Relaxed crystal structures

CoPdAs4 (P2/m), relaxed in r2SCAN:
{"group": "P2/m", "cell": {"a": 4.953, "b": 3.477, "c": 5.939, "beta": 89.99}, "sites": [["Co", "1a", 0, 0, 0], ["Pd", "1h", 0.5, 0.5, 0.5], ["As", "2m", 0.1779, 0, 0.6425], ["As", "2n", 0.2935, 0.5, 0.1153]]}

CoPdAs4 (P21/c), relaxed in r2SCAN:
{"group": "P2_1/c", "cell": {"a": 5.856, "b": 5.88, "c": 5.869, "beta": 88.29}, "sites": [["Co", "2a", 0, 0, 0], ["Pd", "2d", 0.5, 0, 0.5], ["As", "4e", 0.3667, 0.3861, 0.3956], ["As", "4e", 0.8994, 0.1272, 0.6317]]}

BaPd2SnAs (I4/mmm), relaxed in r2SCAN:
{"group": "I4/mmm", "cell": {"a": 4.498, "c": 22.317}, "sites": [["Ba", "4e", 0, 0, 0.1141], ["Pd", "4c", 0, 0.5, 0], ["Pd", "4e", 0, 0, 0.3193], ["Sn", "4d", 0, 0.5, 0.25], ["As", "4e", 0, 0, 0.4371]]}

BaPd2SnAs (P4/nmm), relaxed in r2SCAN:
{"group": "P4/nmm", "origin": 2, "cell": {"a": 4.567, "c": 10.79}, "sites": [["Ba", "2c", 0.25, 0.25, 0.7322], ["Pd", "2b", 0.75, 0.25, 0.5], ["Pd", "2c", 0.25, 0.25, 0.1422], ["Sn", "2a", 0.75, 0.25, 0], ["As", "2c", 0.25, 0.25, 0.3818]]}

BaPd2SnAs (P21/m), relaxed in r2SCAN:
{"group": "P2_1/m", "cell": {"a": 4.584, "b": 4.559, "c": 10.802, "beta": 90.05}, "sites": [["Ba", "2e", 0.2482, 0.25, 0.7318], ["Pd", "2e", 0.7111, 0.25, 0.5019], ["Pd", "2e", 0.2504, 0.25, 0.1412], ["Sn", "2e", 0.7493, 0.25, 0], ["As", "2e", 0.2342, 0.25, 0.3811]]}

Sr3Pt4As4 (Pmmm), relaxed in r2SCAN:
{"group": "Pmmm", "cell": {"a": 4.334, "b": 4.333, "c": 12.646}, "sites": [["Sr", "1a", 0, 0, 0], ["Sr", "2r", 0, 0.5, 0.3006], ["Pt", "1c", 0, 0, 0.5], ["Pt", "1h", 0.5, 0.5, 0.5], ["Pt", "2s", 0.5, 0, 0.1908], ["As", "2s", 0.5, 0, 0.3846], ["As", "2t", 0.5, 0.5, 0.1029]]}

Sr3Pt4As4 (Immm), relaxed in r2SCAN:
{"group": "Immm", "cell": {"a": 4.387, "b": 4.358, "c": 25.026}, "sites": [["Sr", "2a", 0, 0, 0], ["Sr", "4j", 0.5, 0, 0.3524], ["Pt", "4i", 0, 0, 0.2477], ["Pt", "4j", 0.5, 0, 0.0972], ["As", "4j", 0.5, 0, 0.1959], ["As", "4i", 0, 0, 0.4472]]}
